Relaxed point defects in Pt2Te (P63/mmc)

Each is one defect in a periodic cell, named by the atoms that it adds and removes. Nearby atoms may have rearranged, and its site needn't be the most stable one. Unless it was free, the lattice is the bulk crystal's, which may come from another functional.

One interstitial H atom (HPt32Te16), relaxed in r2SCAN with the lattice free:
49
Lattice="-3.9184 -6.7883 0.0083 -7.838 0.0007 0.0083 0.0184 0.0106 -17.7257" pbc="T T T"
Pt -7.804 -4.519 -16.993
Pt -3.897 -4.515 -16.966
Pt -5.858 -1.121 -16.984
Pt -1.935 -1.109 -17.001
Te -9.728 -3.356 -15.554
Te -7.813 -6.776 -15.509
Te -5.871 -3.37 -15.528
Te -7.811 -0.008 -15.528
Pt -3.822 -4.472 -14.104
Pt -1.932 -1.123 -14.051
Pt -7.815 -4.508 -14.042
Pt -5.852 -1.118 -14.037
H -4.409 -4.811 -12.621
Pt -5.917 -5.682 -12.506
Pt -9.756 -5.649 -12.537
Pt -7.805 -2.245 -12.549
Pt -3.89 -2.234 -12.546
Te -9.776 -3.383 -11.076
Te -3.922 -0.003 -11.095
Te -5.914 -3.361 -10.959
Te -7.825 -0.05 -10.959
Pt -5.89 -5.666 -9.589
Pt -9.789 -5.649 -9.596
Pt -3.907 -2.263 -9.604
Pt -7.858 -2.276 -9.544
Pt -7.842 -4.546 -8.085
Pt -3.915 -4.525 -8.106
Pt -5.867 -1.127 -8.099
Pt -1.978 -1.128 -8.093
Te -5.871 -3.396 -6.632
Te -1.964 -3.399 -6.636
Te -3.927 -0.006 -6.612
Te 0.004 0.004 -6.64
Pt -7.835 -4.525 -5.164
Pt -3.916 -4.526 -5.168
Pt -5.88 -1.134 -5.164
Pt -1.956 -1.132 -5.172
Pt -9.789 -5.656 -3.668
Pt -5.877 -5.658 -3.676
Pt -7.839 -2.265 -3.677
Pt -3.913 -2.259 -3.677
Te -9.795 -3.395 -2.207
Te -5.873 -3.392 -2.231
Te -7.832 0.001 -2.231
Te -3.915 0.001 -2.192
Pt -5.862 -5.649 -0.752
Pt -7.829 -2.259 -0.755
Pt -9.801 -5.656 -0.738
Pt -3.919 -2.269 -0.746

One interstitial P atom (PPt48Te24), relaxed in r2SCAN with the lattice free:
73
Lattice="0 0 8.9349 11.7503 6.784 0 -11.7503 6.784 0" pbc="T T T"
Pt 0.007 2.372 0.717
Pt -9.697 5.611 0.717
Pt 9.711 5.611 0.717
Pt -5.861 5.657 0.748
Pt -1.95 5.671 0.748
Pt 1.964 5.671 0.748
Pt 5.875 5.657 0.748
Pt -3.918 9.051 0.748
Pt 3.932 9.051 0.748
Pt -3.953 2.295 0.771
Pt 3.968 2.295 0.771
Pt 0.007 9.004 0.771
Te 0.007 0.009 1.746
Te -1.963 3.423 2.234
Te 1.978 3.423 2.234
Te -7.801 6.792 2.234
Te -3.909 6.793 2.218
Te 3.924 6.793 2.218
Te 7.816 6.792 2.234
Te -1.964 10.163 2.234
Te 1.979 10.163 2.234
Te -5.888 3.413 2.255
Te 5.903 3.413 2.255
Te 0.007 6.769 2.255
Pt -3.934 2.284 3.7
Pt 0.007 2.303 3.714
Pt 3.948 2.284 3.7
Pt -9.756 5.646 3.714
Pt 9.771 5.646 3.714
Pt -5.863 5.664 3.717
Pt -1.955 5.666 3.717
Pt 1.97 5.666 3.717
Pt 5.877 5.664 3.717
Pt -3.911 9.049 3.717
Pt 0.007 9.026 3.7
Pt 3.925 9.049 3.717
P 0.007 0.009 4.464
Pt -1.979 1.156 5.214
Pt 1.994 1.156 5.214
Pt -7.802 4.517 5.228
Pt -3.911 4.537 5.212
Pt 3.925 4.537 5.212
Pt 7.816 4.517 5.228
Pt 0.007 4.56 5.228
Pt -5.863 7.922 5.212
Pt -1.955 7.92 5.212
Pt 1.97 7.92 5.212
Pt 5.877 7.922 5.212
Pt 0.007 11.283 5.214
Te -5.847 3.389 6.674
Te -1.964 3.422 6.694
Te 1.979 3.422 6.694
Te 5.862 3.389 6.674
Te -7.801 6.793 6.694
Te -3.909 6.793 6.71
Te 0.007 6.816 6.674
Te 3.924 6.793 6.71
Te 7.816 6.793 6.694
Te -1.963 10.163 6.694
Te 1.978 10.163 6.694
Te 0.007 0.009 7.182
Pt -2.039 1.19 8.212
Pt 2.053 1.19 8.212
Pt -7.783 4.506 8.158
Pt -3.918 4.535 8.18
Pt 3.932 4.535 8.18
Pt 7.797 4.506 8.158
Pt 0.007 4.582 8.158
Pt -5.861 7.929 8.18
Pt -1.95 7.915 8.18
Pt 1.964 7.915 8.18
Pt 5.875 7.929 8.18
Pt 0.007 11.214 8.212

One interstitial B atom (BPt48Te24), relaxed in r2SCAN with the lattice free:
73
Lattice="0 0 8.8946 11.7324 6.7737 0 -11.7324 6.7737 0" pbc="T T T"
B -11.704 6.786 0.025
Pt 0.028 2.181 0.808
Pt -3.86 2.257 0.752
Pt -9.826 5.702 0.808
Pt -5.836 5.66 0.772
Pt -1.931 5.657 0.772
Pt 1.988 5.657 0.772
Pt 5.892 5.66 0.772
Pt -7.815 9.031 0.752
Pt -3.881 9.04 0.772
Pt 3.937 9.04 0.772
Pt 0.028 9.069 0.752
Pt -1.85 12.475 0.808
Te -5.839 3.4 2.21
Te -1.936 3.412 2.239
Te 1.993 3.412 2.239
Te -7.778 6.787 2.239
Te 0.028 6.784 2.21
Te 7.834 6.787 2.239
Te -5.836 10.174 2.21
Te -1.934 10.159 2.239
Te 1.991 10.159 2.239
Te -3.882 6.786 2.264
Te 3.939 6.786 2.264
Te -11.704 6.786 2.616
Pt -3.914 2.288 3.698
Pt 0.028 2.353 3.748
Pt -9.677 5.615 3.748
Pt -5.835 5.648 3.724
Pt 5.891 5.648 3.724
Pt -1.921 5.664 3.724
Pt 1.978 5.664 3.724
Pt -3.892 9.045 3.724
Pt 0.028 9.007 3.698
Pt 3.949 9.045 3.724
Pt -7.761 9.062 3.698
Pt -1.999 12.389 3.748
Pt -1.999 1.183 5.197
Pt -7.761 4.509 5.247
Pt -3.892 4.526 5.221
Pt 3.949 4.526 5.221
Pt 0.028 4.565 5.247
Pt -5.835 7.924 5.221
Pt -1.921 7.907 5.221
Pt 1.978 7.907 5.221
Pt 5.891 7.924 5.221
Pt -9.677 7.956 5.197
Pt 0.028 11.218 5.197
Pt -3.914 11.283 5.247
Te -11.704 6.786 6.329
Te -5.836 3.398 6.735
Te -1.934 3.413 6.706
Te 1.991 3.413 6.706
Te -7.778 6.785 6.706
Te -3.882 6.786 6.681
Te 0.028 6.787 6.735
Te 3.939 6.786 6.681
Te 7.834 6.785 6.706
Te -5.839 10.172 6.735
Te -1.936 10.16 6.706
Te 1.993 10.16 6.706
Pt -1.85 1.096 8.137
Pt -9.826 7.87 8.137
Pt 0.028 11.391 8.137
Pt -7.815 4.541 8.193
Pt -3.881 4.531 8.173
Pt 0.028 4.502 8.193
Pt 3.937 4.531 8.173
Pt -5.836 7.911 8.173
Pt -1.931 7.915 8.173
Pt 1.988 7.915 8.173
Pt 5.892 7.911 8.173
Pt -3.86 11.314 8.193

One interstitial O atom (OPt48Te24), relaxed in r2SCAN with the lattice free:
73
Lattice="0 0 8.9049 11.7453 6.7811 0 -11.7453 6.7811 0" pbc="T T T"
Pt -5.913 5.625 0.742
Pt -1.982 5.636 0.733
Pt 5.858 5.636 0.733
Pt -3.937 9.046 0.742
Pt -0.037 9.01 0.742
Pt 3.913 9.01 0.742
Pt 7.813 9.046 0.742
Pt -1.957 12.406 0.742
Pt 1.938 12.409 0.733
Pt -0.076 2.21 0.8
Pt 1.938 5.698 0.8
Pt -7.793 8.991 0.8
Te 1.938 3.373 2.093
Te -3.975 6.787 2.102
Te 7.851 6.787 2.102
Te 1.938 10.107 2.102
Te -1.977 10.154 2.248
Te 5.853 10.154 2.248
Te -1.997 3.386 2.287
Te -7.851 6.739 2.287
Te -0.041 6.774 2.287
Te 3.917 6.774 2.287
Te -5.872 10.167 2.287
Te -0.018 13.52 2.287
Pt -0.074 2.211 3.699
Pt -5.879 5.64 3.713
Pt 9.755 5.64 3.713
Pt -2.072 5.688 3.662
Pt 1.938 5.696 3.699
Pt 5.948 5.688 3.662
Pt -7.795 8.992 3.699
Pt -3.934 9.009 3.713
Pt -0.007 9.032 3.713
Pt 3.883 9.032 3.713
Pt 7.81 9.009 3.713
Pt 1.938 12.305 3.662
Pt -0.153 4.58 5.116
Pt 4.029 4.58 5.116
Pt -9.807 7.739 5.116
Pt -3.935 4.496 5.209
Pt -5.883 7.888 5.239
Pt -1.971 7.898 5.209
Pt 1.938 7.904 5.239
Pt 5.847 7.898 5.209
Pt 9.759 7.888 5.239
Pt -3.934 11.277 5.209
Pt -0.026 11.287 5.209
Pt 3.902 11.287 5.209
Te 1.938 3.373 5.726
Te -3.93 6.761 6.613
Te 7.806 6.761 6.613
Te 1.938 10.16 6.613
Te -1.977 10.154 6.7
Te 5.853 10.154 6.7
Te -1.954 3.388 6.759
Te 5.83 3.388 6.759
Te -0.021 6.736 6.759
Te 3.897 6.736 6.759
Te -7.874 6.776 6.759
Te 0.005 13.557 6.759
O 1.938 3.373 7.69
Pt -3.945 4.512 8.146
Pt -1.99 7.898 8.146
Pt 5.866 7.898 8.146
Pt -3.924 11.293 8.146
Pt -0.017 11.271 8.146
Pt 3.893 11.271 8.146
Pt -5.881 7.887 8.158
Pt 1.938 7.906 8.158
Pt 9.757 7.887 8.158
Pt 1.938 1.128 8.281
Pt -0.006 4.495 8.281
Pt 3.883 4.495 8.281

One interstitial C atom (CPt48Te24), relaxed in r2SCAN with the lattice free:
73
Lattice="-0.0243 0.0214 8.8849 11.7285 6.8276 -0.0158 -11.731 6.8317 0.0495" pbc="T T T"
Pt 3.922 2.308 0.709
Pt 1.949 5.847 0.728
Pt 3.955 9.107 0.716
Pt 1.951 12.51 0.7
Pt -0.033 2.316 0.765
Pt -3.974 2.351 0.828
Pt -5.834 5.7 0.768
Pt -2.001 5.724 0.791
Pt 5.921 5.743 0.752
Pt 9.709 5.683 0.768
Pt -0.042 9.046 0.756
Pt -3.888 9.129 0.782
Te 1.951 3.573 1.946
Te -7.812 6.821 2.111
Te 1.958 10.143 2.059
Te -1.95 3.447 2.221
Te 5.894 3.461 2.155
Te 3.939 6.857 2.236
Te -0.008 13.64 2.177
Te -5.88 3.465 2.327
Te -3.93 6.871 2.313
Te -0.026 6.85 2.32
Te 7.831 6.879 2.299
Te -1.96 10.258 2.258
Pt 1.966 12.287 3.508
Pt -3.868 2.313 3.744
Pt 3.803 2.402 3.678
Pt -5.908 5.75 3.729
Pt -1.961 5.706 3.732
Pt 1.964 5.709 3.679
Pt 5.867 5.711 3.699
Pt -3.938 9.148 3.734
Pt 0 9.125 3.718
Pt 3.894 9.104 3.683
Pt -1.917 12.557 3.74
Pt 0.232 2.287 3.778
C 2.081 1.871 4.316
Pt -1.882 1.134 5.228
Pt -3.926 4.591 5.214
Pt 0.045 4.589 5.212
Pt 3.886 4.615 5.214
Pt 7.822 4.579 5.173
Pt -5.938 8.019 5.216
Pt -1.981 7.986 5.207
Pt 1.951 7.984 5.187
Pt 5.871 7.993 5.184
Pt 0.034 11.428 5.215
Pt 3.896 11.372 5.172
Pt -10.04 7.192 5.391
Te -1.957 3.443 6.607
Te 5.845 3.448 6.647
Te 3.913 6.879 6.632
Te 7.81 6.859 6.618
Te -1.972 10.248 6.628
Te 1.942 10.272 6.64
Te -5.867 3.434 6.665
Te -3.953 6.862 6.667
Te -0.027 6.863 6.663
Te -7.796 6.813 6.781
Te 1.936 3.564 6.892
Te 11.51 6.805 7.081
Pt 1.923 1.199 8.073
Pt -7.808 4.562 8.14
Pt -3.932 4.591 8.143
Pt 7.797 4.587 8.097
Pt -2.008 7.978 8.142
Pt 1.927 8.041 8.092
Pt 5.876 8.009 8.127
Pt -2.113 1.243 8.247
Pt -0.065 4.654 8.181
Pt 3.921 4.67 8.162
Pt -5.856 8.018 8.18
Pt -0.087 11.317 8.195

One interstitial F atom (FPt48Te24), relaxed in r2SCAN with the lattice free:
73
Lattice="0.0553 -0.0319 8.8692 11.8048 6.909 0.0499 -11.7237 6.7687 -0.0998" pbc="T T T"
Pt -5.955 5.743 0.585
Pt -3.924 2.293 0.668
Pt -1.951 5.71 0.668
Pt 1.985 5.723 0.678
Pt 5.923 5.77 0.732
Pt 9.837 5.786 0.728
Pt 0.042 9.121 0.682
Pt -3.827 9.197 0.712
Pt -0.082 2.352 0.756
Pt 4.173 2.697 0.834
Pt 3.922 9.083 0.762
Pt 1.828 12.173 0.784
Te -5.887 3.442 2.069
Te -1.961 3.437 2.102
Te -3.928 6.835 2.069
Te 0.007 6.835 2.13
Te -1.872 10.273 2.124
Te 2.01 3.487 2.205
Te 3.968 6.852 2.174
Te 7.885 6.943 2.18
Te 11.786 6.883 2.255
Te 5.992 3.566 2.433
Te 1.985 10.163 2.383
Te -7.793 6.805 2.451
Pt -3.908 2.29 3.61
Pt -0.003 2.307 3.632
Pt -5.758 5.63 3.634
Pt -1.941 5.697 3.61
Pt 1.995 5.746 3.616
Pt -3.798 9.072 3.622
Pt 3.965 2.357 3.719
Pt 5.968 5.829 3.722
Pt 9.822 5.766 3.666
Pt 0.013 9.052 3.672
Pt 4.046 9.12 3.672
Pt 2.018 12.523 3.669
Pt -1.958 1.13 5.1
Pt -3.843 4.524 5.14
Pt 0.039 4.588 5.1
Pt 3.959 4.659 5.14
Pt -5.757 7.947 5.097
Pt -1.912 7.907 5.148
Pt 2.027 7.979 5.138
Pt 0.023 11.377 5.09
Pt 4.04 11.379 5.147
Pt 1.928 1.192 5.155
Pt 7.904 4.621 5.188
Pt 5.998 8.069 5.198
Te -7.818 6.819 6.205
Te 2.015 3.483 6.449
Te 11.792 6.881 6.499
Te -1.895 10.199 6.545
Te -5.832 3.396 6.64
Te -1.885 3.393 6.635
Te -3.86 6.81 6.64
Te 0.089 6.815 6.622
Te 4.021 6.909 6.595
Te 2.055 10.238 6.605
Te 5.962 3.468 6.655
Te 7.944 6.882 6.672
Pt 4.019 4.671 8.027
Pt 0.042 11.319 7.977
Pt -1.896 1.116 8.066
Pt -3.858 4.533 8.064
Pt 0.082 4.541 8.066
Pt 7.929 4.609 8.126
Pt -1.876 7.955 8.06
Pt 2.051 7.964 8.076
Pt 5.974 8.014 8.11
Pt -5.715 8.095 8.087
Pt 3.933 11.268 8.136
F 1.561 1.404 8.508
Pt -8.201 7.04 8.728
